Relaxed structures: amorphous SiO2/HfO2 with an oxide layer of 75% Ce and 25% La

Each slab has the added oxide between SiO2 below and HfO2 above. Learned potentials melted, quenched and relaxed it. DFT then relaxed only its middle, for up to 12 steps.

A slab (Ce6Hf24La2O111Si24), relaxed in r2SCAN:
167
Lattice="10.5 0 0 0 10.5 0 0 0 29" pbc="T T F"
O 4.976 3.59 5.1
O 7.311 4.863 5.152
O 5.118 6.359 5.16
O 6.064 8.851 5.212
O 5.819 0.955 5.301
O 8.28 0.032 5.433
O 8.697 2.614 5.406
O 0.345 1.408 5.479
O 3.318 1.573 5.578
Si 5.746 4.946 5.617
O 3.46 8.271 5.815
Si 6.719 10.214 5.837
Si 4.845 2.131 5.852
O 9.864 5.05 5.91
Si 5.002 7.804 5.89
Si 9.296 1.217 5.982
Si 8.514 4.124 5.964
Si 1.825 1.175 6.156
O 1.703 10.051 6.162
O 1.164 7.209 6.367
Si 2.095 8.552 6.642
Si 0.31 5.913 6.941
O 5.679 4.941 7.249
O 1.847 2.175 7.444
O 5.481 2.404 7.362
O 7.958 3.794 7.46
O 5.318 7.782 7.49
O 6.62 9.999 7.474
O 9.252 0.925 7.612
O 1.253 4.799 7.674
Si 6.4 3.652 7.933
O 9.771 6.56 7.967
O 2.117 8.838 8.241
Si 1.799 3.466 8.423
Si 5.643 9.071 8.423
O 8.858 8.914 8.641
O 4.357 10.012 8.741
Si 9.081 0.013 8.941
O 3.216 4.017 9.1
Si 8.966 7.362 9.098
O 7.557 6.542 9.321
Si 2.931 9.647 9.397
O 6.408 3.481 9.498
O 0.902 2.826 9.647
O 2.416 0.635 9.68
O 10.436 0.229 9.785
O 6.049 8.485 9.85
O 7.928 0.568 9.937
Si 1.063 1.302 10.245
O 4.923 5.977 10.162
Si 6.253 6.917 10.231
Si 3.758 4.761 10.465
O 9.682 7.439 10.542
O 2.982 8.722 10.735
Si 6.181 3.32 11.075
O 4.648 3.733 11.392
O 2.524 5.165 11.388
Si 7.73 0.876 11.529
O 6.394 1.807 11.597
O 1.19 1.292 11.835
O 7.198 4.371 11.762
O 6.731 7.148 11.794
Si 10.131 7.443 12.077
O 7.374 9.915 12.207
O 8.903 1.678 12.307
O 0.891 8.425 12.32
Si 2.543 8.456 12.284
O 10.461 5.962 12.565
Si 7.316 8.399 12.712
O 3.137 7.13 12.982
O 8.873 7.946 13.063
O 3.001 9.75 13.146
Ce 8.821 4.123 13.176
Hf 1.882 5.346 13.328
O 0.692 3.674 13.425
Ce 0.438 1.573 13.754
La 5.396 5.877 13.904
O 6.29 8.203 13.942
O 3.539 4.612 14.257
O 7.062 4.395 14.436
Si 3.259 10.284 14.642
O 4.787 0.334 14.897
O 2.358 1.092 14.876
O 8.986 2.654 14.935
O 10.03 0.065 14.997
O 9.34 5.346 14.995
O 1.33 6.592 15.071
Ce 9.512 7.328 15.707
La 3.847 2.776 15.781
O 7.986 8.869 15.85
O 3.135 9.096 15.751
Ce 5.706 9.092 15.908
Ce 8.569 0.784 16.22
O 4.598 6.964 16.248
O 1.771 3.359 16.336
Hf 8.197 4.193 16.339
O 7.297 6.178 16.393
O 6.603 2.91 16.638
Hf 2.463 7.247 16.564
O 0.472 8.19 17.074
O 6.657 0.109 17.211
O 9.366 2.717 17.485
O 9.796 5.347 17.621
Hf 0.917 3.927 17.927
O 4.871 4.795 17.893
O 2.247 5.625 17.902
Hf 6.096 6.413 17.898
O 4.197 1.993 18.084
O 5.541 8.524 18.141
O 9.208 10.09 18.063
O 2.481 8.111 18.483
O 1.038 1.895 18.628
Hf 6.083 2.869 18.553
O 7.35 4.623 18.642
Hf 0.605 8.983 18.962
O 7.651 7.243 19.066
Ce 7.308 9.686 19.113
O 7.524 1.578 19.218
Hf 9.569 1.852 19.37
Hf 3.606 5.161 19.429
Hf 8.952 5.7 19.422
Hf 2.863 1.768 19.547
Hf 3.968 8.918 19.521
O 2.243 3.733 19.63
O 2.394 10.291 19.562
O 9.987 3.79 19.913
O 4.666 6.953 19.903
O 10.354 7.293 19.859
O 5.196 10.488 19.968
O 10.277 0.066 20.083
O 4.907 3.623 20.068
O 3.689 1.885 21.613
O 8.94 1.88 21.612
O 3.692 5.377 21.608
O 8.939 5.383 21.608
O 3.689 8.894 21.605
O 8.938 8.893 21.604
O 0.965 1.883 21.811
O 6.215 1.879 21.802
O 0.962 5.38 21.805
O 6.213 5.376 21.808
O 0.962 8.884 21.801
O 6.211 8.879 21.805
Hf 5.096 0.13 22.094
Hf 10.346 0.133 22.096
Hf 5.096 3.626 22.099
Hf 10.348 3.629 22.099
Hf 5.102 7.128 22.095
Hf 10.349 7.133 22.092
Hf 2.433 1.881 23.199
Hf 7.68 1.877 23.194
Hf 2.434 5.38 23.19
Hf 7.684 5.376 23.193
Hf 2.433 8.884 23.189
Hf 7.684 8.881 23.19
O 1.28 0.13 23.623
O 3.722 0.133 23.567
O 6.529 0.13 23.619
O 8.971 0.129 23.569
O 1.284 3.634 23.625
O 3.724 3.631 23.571
O 6.532 3.625 23.624
O 8.972 3.632 23.567
O 1.287 7.132 23.613
O 3.726 7.133 23.56
O 6.537 7.128 23.62
O 8.976 7.134 23.561

A slab (Ce6Hf24La2O111Si24), relaxed in r2SCAN:
167
Lattice="10.5 0 0 0 10.5 0 0 0 31" pbc="T T F"
O 4.485 0.013 5.497
O 4.401 7.62 5.559
O 4.502 2.638 6.043
O 2.312 8.982 6.137
Si 3.951 9.093 6.096
O 3.802 5.15 6.239
Si 5.057 1.201 6.494
O 6.688 1.162 6.659
Si 4.222 6.594 6.84
O 2.048 3.235 6.871
Si 3.596 3.694 6.887
O 0.42 6.954 7.274
Si 1.615 8.083 7.346
O 8.996 0.065 7.546
O 10.227 4.294 7.496
O 5.656 6.439 7.582
O 4.698 9.013 7.559
O 8.428 6.353 7.772
O 2.917 7.122 7.755
Si 7.608 0.792 7.975
O 4.47 0.941 8.011
Si 0.862 3.185 7.971
Si 9.959 5.845 8.013
O 0.916 9.347 8.147
O 0.477 1.61 8.154
Si 10.395 0.1 8.408
O 4.059 3.789 8.435
Si 6.963 6.134 8.475
Si 5.059 10.08 8.707
O 8.03 2.126 8.846
O 6.933 4.547 8.765
O 6.671 10.283 8.874
O 1.39 3.783 9.398
O 10.181 5.913 9.637
Si 7.141 3.227 9.721
O 6.882 7.158 9.725
Si 3.052 3.859 9.761
O 4.229 9.439 9.919
O 9.983 0.153 9.972
O 5.934 2.338 10.367
O 3.578 5.289 10.359
O 1.736 7.329 10.37
Ce 3.785 7.403 10.447
O 3.25 2.601 10.76
Si 0.621 6.268 10.91
O 7.905 3.896 10.996
Si 7.313 7.634 11.226
O 8.48 8.764 11.471
O 5.784 8.052 11.696
Ce 9.624 1.284 11.833
O 0.851 2.39 11.791
O 1.194 5.039 11.777
Si 5.998 1.588 11.875
O 5.371 0.095 12.027
O 7.89 6.367 12.014
O 7.587 1.347 12.074
Si 2.428 2.314 12.139
O 10.35 7.058 12.071
O 0.644 9.563 12.209
Si 7.673 4.767 12.382
Si 9.857 8.518 12.405
O 3.46 8.892 12.641
O 2.641 0.819 12.729
Si 5.148 9.195 12.792
O 5.26 2.494 12.937
O 6.274 4.938 13.148
Si 2.1 9.826 13.07
O 2.79 3.54 13.157
Si 1.706 4.801 13.319
O 8.787 4.175 13.355
O 2.419 6.234 13.767
O 9.351 8.618 13.93
O 9.714 1.216 14.14
O 5.894 8.761 14.099
O 0.79 4.201 14.48
Hf 5.594 3.591 14.591
O 1.606 9.617 14.568
O 7.012 2.169 15.003
La 7.491 7.092 14.992
O 4.091 5.018 15.189
Ce 9.104 3.262 15.339
Si 3.119 6.331 15.288
Hf 9.671 10.081 15.305
O 4.474 2.427 15.848
O 7.059 4.62 15.831
O 9.518 6.02 15.892
O 7.854 9.849 15.919
O 1.57 1.543 16.026
O 3.725 7.634 15.969
Ce 2.564 3.368 16.201
O 1.865 5.889 16.283
O 4.732 10.086 16.459
Ce 6.399 0.871 16.643
Si 0.303 5.598 16.736
Ce 2.341 10.211 16.699
O 0.133 9.428 16.902
O 0.286 3.948 16.994
O 6.452 7.017 16.973
O 8.592 2.103 17.065
Hf 5.049 8.362 17.632
O 4.672 4.73 17.796
Hf 6.529 5.074 17.753
O 0.344 6.127 18.274
O 2.421 3.79 18.399
O 3.791 1.401 18.488
O 6.356 2.995 18.499
O 3.164 8.994 18.487
O 1.294 0.285 18.67
O 8.444 0.277 18.812
O 8.925 7.99 18.75
O 6.077 9.629 18.781
O 8.943 4.249 18.892
Hf 10.135 9.572 19.024
Hf 8.21 2.268 19.148
O 4.695 7.095 19.146
Hf 4.331 3.238 19.167
Hf 0.556 3.746 19.229
O 7.098 5.851 19.589
Hf 9.135 6.293 19.616
La 2.438 6.785 19.644
Hf 3.043 0.096 19.801
O 9.994 2.253 20.2
O 0.887 8.389 20.341
O 0.382 5.28 20.512
Hf 7.249 9.909 20.475
O 4.188 4.798 20.584
O 7.058 1.48 20.67
O 1.812 3.107 20.778
Hf 5.54 6.515 20.878
O 9.219 9.738 20.923
O 4.458 2.259 21.043
O 1.677 0.351 21.3
O 6.828 8.039 21.373
O 4.169 10.076 21.367
O 9.381 6.947 21.559
O 3.798 7.186 21.79
Hf 0.559 1.903 21.989
Hf 3.268 3.645 22.178
Hf 0.059 8.926 22.333
Hf 5.921 1.831 22.436
Hf 0.183 5.468 22.541
O 6.525 5.668 22.471
O 6.739 10.345 22.583
O 2.194 5.215 22.728
Hf 3.097 0.124 22.963
O 10.287 3.549 23.009
Hf 7.96 7.167 23.044
O 10.246 0.381 23.106
O 2.345 2.052 23.135
O 4.979 3.676 23.237
O 7.767 2.256 23.301
O 1.812 9.179 23.267
O 0.725 7.09 23.515
Hf 2.817 7.248 23.518
O 8.902 8.846 23.662
O 4.814 0.867 23.787
O 9.023 5.589 23.751
Hf 8.535 0.505 24.221
O 3.934 8.98 24.219
Hf 5.853 9.431 24.2
Hf 5.621 5.389 24.26
Hf 8.659 3.632 24.436
O 6.419 7.46 24.371
O 3.867 6.12 24.762
O 7.005 4.39 25.234
O 9.258 1.976 25.34
O 7.093 10.313 25.391

A slab (Ce6Hf24La2O111Si24), relaxed in r2SCAN:
167
Lattice="10.5 0 0 0 10.5 0 0 0 30" pbc="T T F"
O 0.985 2.749 5.466
O 1.237 5.369 5.593
O 4.037 5.784 5.664
O 2.121 0.061 5.84
O 10.129 0.573 5.841
O 2.299 7.861 5.818
O 9.185 4.072 6.049
Si 2.515 6.272 6.141
O 8.583 8.67 6.145
Si 1.067 1.28 6.175
O 7.373 2.01 6.228
Si 0.334 4.105 6.163
O 6.572 4.59 6.152
O 6.233 7.219 6.212
Si 5.492 5.781 6.478
Si 7.741 3.559 6.68
Si 1.964 9.177 6.715
O 6.373 9.893 6.685
Si 7.108 8.425 6.844
Si 9.562 9.841 6.754
Si 7.122 0.737 7.243
O 0.416 9.106 7.265
O 1.441 1.63 7.744
O 8.574 0.166 7.77
O 0.587 4.054 7.764
O 2.531 6.176 7.759
O 5.068 5.57 8.038
O 2.905 9.26 8.041
O 7.752 3.458 8.335
O 3.155 3.699 8.309
O 7.347 8.009 8.404
O 6.284 1.317 8.5
Si 1.657 3.068 8.481
Si 3.575 5.255 8.593
Si 7.183 2.386 9.395
Si 2.427 9.27 9.614
O 2.126 7.735 10.016
Si 7.607 8.166 9.974
O 1.01 10.003 10.008
O 8.521 1.807 10.116
O 1.446 2.928 10.055
O 9.006 8.965 10.118
O 3.372 5.482 10.188
O 3.738 9.749 10.464
O 6.284 3.035 10.565
O 6.299 8.906 10.578
O 7.767 6.73 10.708
Si 10.25 9.553 10.967
Si 2.848 6.753 11.055
Si 4.877 8.956 11.349
Si 9.094 1.739 11.637
Si 1.445 2.618 11.638
O 4.24 7.448 11.575
O 9.63 0.245 11.869
O 2.211 1.257 12.033
O 10.347 2.688 11.999
O 0.245 8.484 12.048
Si 6.653 3.236 12.144
O 1.778 6.435 12.242
Si 7.929 6.257 12.256
O 7.255 4.745 12.387
O 2.226 3.76 12.514
O 7.823 2.175 12.567
O 9.523 6.22 12.597
O 5.129 9.775 12.715
Si 0.383 7.096 12.85
O 5.311 3.14 13.007
O 6.965 7.08 13.249
Ce 3.927 1.116 13.376
Ce 5.295 5.562 14.001
Si 2.216 3.9 14.15
O 4.272 7.513 14.233
O 0.547 7.416 14.427
O 0.727 4.304 14.605
O 2.691 2.447 14.734
O 3.205 5.095 14.654
O 3.262 10.234 14.778
Ce 5.767 8.952 15.018
O 5.84 0.818 15.131
O 5.892 4.055 15.646
O 6.028 6.667 15.721
La 2.564 7.409 15.729
O 7.823 8.97 15.736
O 8.721 5.83 15.834
Ce 9.503 7.926 16.298
Ce 10.12 4.315 16.382
Hf 6.147 2.19 16.47
La 2.321 0.827 16.611
O 4.497 8.609 16.83
O 0.944 9.164 16.834
O 7.98 3.168 16.991
O 0.831 2.753 17.102
Ce 6.902 5.475 17.102
O 4.327 2.218 17.203
O 0.443 6.641 17.332
O 8.367 6.924 18.424
O 6.593 1.334 18.485
O 5.595 6.452 18.618
O 2.793 9.566 18.639
O 9.661 4.264 18.699
O 2.758 7.036 18.651
Hf 1.126 8.355 18.749
O 6.042 3.894 18.79
O 2.551 4.224 18.78
Hf 4.528 8.243 18.843
O 9.662 1.638 18.918
O 2.489 1.672 18.917
O 6.564 8.92 18.949
O 9.499 9.012 18.888
Hf 7.979 2.892 19.082
Hf 4.155 3.007 19.07
Hf 0.847 2.994 19.201
Si 8.039 8.305 19.454
Hf 6.313 0.249 20.222
Hf 2.558 5.698 20.228
Hf 9.56 5.699 20.204
Hf 9.745 0.245 20.334
Hf 2.765 0.277 20.321
Hf 5.929 5.478 20.343
O 4.554 9.727 20.343
O 7.848 4.554 20.413
O 0.989 9.719 20.352
O 0.758 7.043 20.466
O 4.465 1.732 20.637
O 0.79 4.546 20.57
O 4.25 4.465 20.594
O 8.015 9.67 20.639
O 4.363 7.02 20.744
O 7.965 7.173 20.732
O 0.864 1.729 20.817
O 7.817 1.735 20.766
O 2.622 0.631 22.389
O 6.131 0.634 22.387
O 9.632 0.634 22.382
O 2.62 5.883 22.39
O 6.129 5.888 22.387
O 9.627 5.887 22.393
O 2.625 3.155 22.589
O 6.127 3.159 22.579
O 9.626 3.161 22.58
O 2.635 8.408 22.585
O 6.134 8.411 22.577
O 9.637 8.409 22.585
Hf 0.873 2.041 22.872
Hf 4.377 2.043 22.874
Hf 7.879 2.043 22.868
Hf 0.883 7.291 22.879
Hf 4.383 7.294 22.872
Hf 7.883 7.294 22.873
Hf 2.625 4.626 23.974
Hf 6.128 4.628 23.968
Hf 9.626 4.627 23.974
Hf 2.635 9.877 23.974
Hf 6.136 9.876 23.969
Hf 9.636 9.879 23.97
O 0.878 0.665 24.343
O 4.38 0.667 24.342
O 7.888 0.667 24.337
O 4.376 5.918 24.34
O 7.874 5.92 24.346
O 0.872 3.474 24.401
O 4.38 3.478 24.399
O 7.875 3.477 24.396
O 0.877 5.916 24.351
O 0.888 8.724 24.406
O 4.39 8.726 24.401
O 7.883 8.727 24.398

A slab (Ce6Hf24La2O111Si24), relaxed in r2SCAN:
167
Lattice="10.5 0 0 0 10.5 0 0 0 29" pbc="T T F"
O 5.09 1.649 5.03
O 2.459 2.173 5.045
O 3.092 10.142 5.012
O 7.808 2.2 5.295
O 2.63 7.328 5.319
Si 3.602 1.123 5.515
O 10.441 2.784 5.609
O 6.095 4.151 5.556
Si 6.279 2.517 5.746
O 2.141 4.635 5.703
O 9.418 0.23 5.773
O 0.182 6.115 5.765
Si 1.507 3.139 5.942
Si 3.26 8.761 5.862
Si 9.194 1.832 6.071
Si 1.749 6.162 6.095
O 4.846 8.746 6.086
O 8.343 5.433 6.202
O 9.32 8.074 6.329
Si 6.777 5.261 6.546
O 6.265 6.781 6.502
O 7.219 9.412 6.625
Si 9.443 6.507 6.701
Si 8.832 9.543 6.726
Si 6.088 8.315 6.992
O 3.617 1.126 7.146
O 6.202 2.205 7.345
O 2.619 8.9 7.34
O 1.699 2.822 7.537
O 8.988 1.961 7.696
O 1.749 6.509 7.703
O 6.53 4.688 8.046
Si 3.077 2.262 8.173
O 9.324 9.931 8.224
O 4.138 3.494 8.273
O 9.465 6.393 8.332
Si 5.746 3.326 8.423
Si 2.61 7.685 8.415
O 5.972 8.357 8.625
O 3.969 6.852 8.728
Si 9.313 0.896 8.889
O 0.173 1.289 9.639
O 2.77 1.656 9.646
Si 5.026 7.646 9.701
O 1.992 8.289 9.743
O 6.128 2.641 9.827
Si 9.606 6.22 9.935
O 8.17 0.729 10.019
O 0.653 5.824 10.247
O 8.614 5.045 10.515
Si 1.488 1.279 10.592
O 5.942 6.732 10.628
O 4.242 8.723 10.683
O 9.17 7.413 11.005
Si 2.63 8.881 11.194
O 1.698 10.264 11.172
Si 6.138 2.698 11.422
O 2.915 5.317 11.515
Si 8.028 0.553 11.604
Si 1.508 6.069 11.575
O 1.268 2.306 11.819
O 5.957 4.256 11.783
Ce 7.427 6.119 11.917
O 1.751 7.646 12.028
O 7.531 2.083 12.056
O 6.921 9.974 12.056
O 4.904 1.936 12.167
O 9.407 0.395 12.425
O 0.567 5.536 12.832
O 3.271 9.401 12.782
Ce 4.044 4.233 12.944
La 9.944 2.765 13.08
La 10.308 8.786 13.076
Ce 5.037 10.251 13.108
O 8.086 4.501 13.411
O 5.157 6.188 13.365
O 2.415 4.455 14.311
Si 1.076 5.34 14.396
O 8.969 7.538 14.375
O 5.649 3.771 14.56
Si 7.137 4.429 14.696
O 5.779 8.375 14.661
Si 5.492 6.774 14.824
O 10.373 4.485 15.043
O 5.407 0.758 15.115
O 1.285 6.769 15.103
O 0.763 9.598 15.142
O 10.132 1.792 15.272
O 6.913 5.971 15.261
O 7.746 3.392 15.783
O 4.422 6.445 15.982
Hf 1.937 8.275 16.231
O 3.461 9.497 16.157
O 8.554 9.608 16.309
Ce 8.708 7.5 16.434
Hf 10.196 0.208 16.519
Ce 5.664 2.504 16.514
Hf 9.672 3.399 16.63
Ce 5.483 9.538 16.608
O 3.749 3.491 16.713
O 6.628 7.804 17.388
O 0.404 8.63 17.521
O 6.473 0.797 17.639
O 9.242 1.713 17.737
O 0.856 3.798 17.653
O 8.808 4.983 17.68
Hf 4.258 5.456 17.787
O 1.192 1.044 17.915
O 2.79 7.286 17.852
O 6.001 4.369 17.961
Hf 2.606 2.576 18.119
O 4.254 1.669 18.69
O 2.89 4.511 18.926
O 8.764 7.7 18.852
O 4.824 9.343 18.981
Hf 7.676 4.348 19.23
O 4.87 6.669 19.301
Hf 6.71 7.873 19.378
Hf 10.346 1.503 19.477
Hf 0.857 4.588 19.537
Hf 3.38 8.08 19.544
Hf 0.005 8.411 19.55
Hf 5.869 0.864 19.569
O 9.561 3.456 19.709
O 9.741 10.164 19.671
O 6.944 2.554 19.985
O 1.578 2.669 20.017
O 1.361 6.49 20.002
O 1.896 9.37 20.017
O 7.282 6.062 20.111
O 7.032 9.746 20.107
O 0.426 0.989 21.692
O 5.675 0.984 21.704
O 0.421 4.484 21.693
O 5.671 4.479 21.706
O 0.423 7.986 21.694
O 5.672 7.975 21.706
O 2.955 0.983 21.888
O 8.204 0.982 21.898
O 2.951 4.488 21.89
O 8.198 4.479 21.906
O 2.953 7.986 21.89
O 8.201 7.981 21.901
Hf 1.837 2.735 22.172
Hf 7.087 2.729 22.193
Hf 1.837 6.236 22.174
Hf 7.087 6.23 22.192
Hf 1.838 9.736 22.174
Hf 7.09 9.731 22.188
Hf 4.421 0.982 23.285
Hf 9.679 0.982 23.283
Hf 4.42 4.483 23.287
Hf 9.678 4.48 23.285
Hf 4.42 7.982 23.287
Hf 9.677 7.982 23.284
O 0.472 9.737 23.649
O 0.474 2.735 23.65
O 3.274 2.734 23.701
O 5.717 2.729 23.665
O 8.531 2.729 23.718
O 0.473 6.233 23.651
O 3.274 6.236 23.706
O 5.717 6.228 23.665
O 8.532 6.233 23.714
O 3.273 9.734 23.709
O 5.716 9.731 23.655
O 8.53 9.733 23.715

A slab (Ce6Hf24La2O111Si24), relaxed in r2SCAN:
167
Lattice="10.5 0 0 0 10.5 0 0 0 29" pbc="T T F"
O 4.387 8.602 5.056
O 2.157 7.042 5.196
O 7.006 9.18 5.221
O 1.742 9.541 5.274
O 4.971 0.527 5.466
O 9.665 8.575 5.483
Si 2.89 8.423 5.631
Si 5.517 9.542 5.772
O 5.868 2.868 5.91
O 2.182 4.626 5.935
O 10.315 5.756 5.875
O 10.125 0.453 6.003
O 7.888 6.806 5.979
O 8.047 4.34 6.08
Si 8.16 8.385 6.054
Si 0.329 9.527 6.093
O 3.144 2.26 6.218
Si 1.388 6 6.173
Si 4.702 1.822 6.377
O 0.4 2.81 6.394
Si 8.85 5.644 6.544
Si 1.938 3.24 6.698
Si 7.188 3.207 6.802
Si 9.874 1.693 6.975
O 8.286 2.009 6.957
O 3.113 8.473 7.248
O 5.635 9.435 7.386
O 8.072 8.752 7.649
O 0.643 9.047 7.631
O 1.496 6.551 7.704
O 4.987 1.571 7.969
O 8.966 5.626 8.167
Si 1.843 8.073 8.172
O 1.97 3.516 8.283
O 6.578 3.609 8.271
O 10.328 1.296 8.46
Si 6.776 9.222 8.512
Si 5.374 2.83 8.947
O 4.311 4.009 9.166
O 7.165 0.055 9.324
O 2.071 0.511 9.538
O 6.144 8.084 9.482
Si 2.74 3.917 9.642
Si 9.298 5.621 9.748
O 2.173 8.243 9.719
Si 0.502 0.766 9.816
O 10.034 4.214 10.082
O 5.764 2.051 10.326
O 8.387 2.2 10.255
O 10.263 6.794 10.267
O 2.326 5.274 10.375
Si 7.18 1.191 10.457
O 7.948 5.583 10.65
O 10.276 10.104 10.748
O 0.439 1.999 10.896
O 2.993 2.941 10.953
Si 9.63 2.952 10.984
Si 5.522 7.916 10.976
Ce 3.357 0.758 11.2
O 4.283 6.938 11.282
Ce 1.543 7.098 11.385
O 5.106 9.472 11.394
O 7.191 0.545 11.926
O 6.765 7.501 11.921
Si 7.36 6.007 12.097
Ce 4.035 4.857 12.283
Si 0.273 9.97 12.331
O 1.889 10.219 12.279
O 9.277 3.202 12.524
O 6.156 4.983 12.469
Si 5.875 10.347 12.595
O 4.744 0.983 12.849
O 0.163 8.414 12.85
O 2.326 5.848 13.102
O 8.449 6.083 13.297
O 10.067 0.331 13.519
O 6.309 9.463 13.805
O 4.124 4.122 14.332
Ce 9.653 2.412 14.471
O 10.139 4.666 14.762
Si 8.689 5.398 14.756
O 7.6 4.183 14.969
Ce 10.357 8.691 15.18
La 1.974 4.989 15.484
O 1.046 2.512 15.598
Hf 5.697 3.913 15.575
O 1.727 9.831 15.564
La 6.398 10.252 15.834
O 8.24 1.62 15.924
O 8.582 6.526 15.902
O 0.943 7.049 16.035
O 8.476 9.1 16.032
O 5.268 1.993 16.073
O 4.329 8.747 16.143
O 5.218 5.65 16.367
Si 2.988 9.551 16.514
O 3.359 0.438 17.396
Hf 8.302 7.59 17.596
Ce 1.174 2.156 17.695
O 3.202 3.211 17.737
O 9.745 3.359 17.655
O 6.371 3.479 17.717
O 3.012 6.261 17.745
O 6.421 8.618 17.69
O 10.203 8.64 17.748
Hf 8.142 2.235 17.827
O 1.172 4.731 17.75
Hf 4.927 7.014 17.751
O 2.465 8.694 17.818
Hf 4.772 1.955 18.098
O 6.655 0.822 18.236
Hf 1.124 7.057 18.162
O 6.908 6.274 18.405
O 9.427 0.891 18.502
O 9.61 6.337 18.584
Hf 2.874 4.701 19.231
O 1.347 0.504 19.284
Hf 10.181 4.573 19.304
Hf 6.359 4.629 19.407
O 4.673 5.738 19.411
Hf 6.288 9.715 19.403
Hf 2.962 9.848 19.413
Hf 10.138 9.799 19.383
O 4.618 0.517 19.611
O 8.205 3.518 19.743
O 4.689 8.453 19.712
O 8.221 8.828 19.688
O 1.244 3.201 19.805
O 4.803 3.219 19.809
O 1.321 5.851 19.876
O 1.239 8.484 19.892
O 2.983 4.423 21.482
O 6.485 4.42 21.481
O 9.983 4.423 21.481
O 2.99 9.669 21.477
O 6.485 9.672 21.48
O 9.991 9.674 21.477
O 2.986 1.895 21.668
O 6.482 1.895 21.672
O 9.984 1.897 21.675
O 2.984 7.144 21.678
O 6.488 7.142 21.669
O 9.98 7.146 21.675
Hf 1.235 3.013 21.961
Hf 4.733 3.014 21.963
Hf 8.232 3.012 21.963
Hf 1.234 8.26 21.96
Hf 4.737 8.26 21.962
Hf 8.234 8.262 21.96
Hf 2.987 0.425 23.059
Hf 6.483 0.427 23.063
Hf 9.986 0.425 23.061
Hf 2.981 5.674 23.068
Hf 6.484 5.676 23.065
Hf 9.979 5.675 23.066
O 1.232 4.379 23.437
O 4.731 4.382 23.438
O 8.232 4.382 23.436
O 1.239 9.629 23.432
O 4.738 9.632 23.434
O 8.238 9.635 23.428
O 1.238 1.571 23.484
O 4.732 1.575 23.491
O 8.232 1.575 23.49
O 1.228 6.821 23.49
O 4.737 6.823 23.489
O 8.23 6.827 23.496
